Relaxed crystal structures

NaCaLaF6 (P3), relaxed in r2SCAN:
{"group": "P3", "cell": {"a": 6.056, "c": 3.757}, "sites": [["Na", "1a", 0, 0, 0], ["Ca", "1b", "1/3", "2/3", 0.2382], ["La", "1c", "2/3", "1/3", 0.7214], ["F", "3d", 0.0871, 0.7021, 0.7344], ["F", "3d", 0.3885, 0.0795, 0.2241]]}

LiLaF4 (I-4), relaxed in r2SCAN:
{"group": "I-4", "cell": {"a": 5.635, "c": 5.419}, "sites": [["La", "2a", 0, 0, 0], ["Li", "2c", 0, 0.5, 0.25], ["F", "8g", 0.2528, 0.2956, 0.1888]]}

LiLaF4 (Amm2), relaxed in r2SCAN:
{"group": "Amm2", "cell": {"a": 5.435, "b": 5.607, "c": 5.756}, "sites": [["Li", "2a", 0, 0, 0], ["La", "2b", 0.5, 0, 0.3702], ["F", "8f", 0.2519, 0.2348, 0.1031]]}

LaLuF6 (P-6), relaxed in r2SCAN:
{"group": "P-6", "cell": {"a": 6.015, "c": 3.706}, "sites": [["Lu", "1c", "1/3", "2/3", 0], ["La", "1f", "2/3", "1/3", 0.5], ["F", "3k", 0.104, 0.6919, 0.5], ["F", "3j", 0.4029, 0.0632, 0]]}

KLi2LaF6 (P4/mmm), relaxed in r2SCAN:
{"group": "P4/mmm", "cell": {"a": 3.853, "c": 7.853}, "sites": [["La", "1a", 0, 0, 0], ["K", "1b", 0, 0, 0.5], ["Li", "2h", 0.5, 0.5, 0.2627], ["F", "1c", 0.5, 0.5, 0], ["F", "1d", 0.5, 0.5, 0.5], ["F", "4i", 0, 0.5, 0.2117]]}
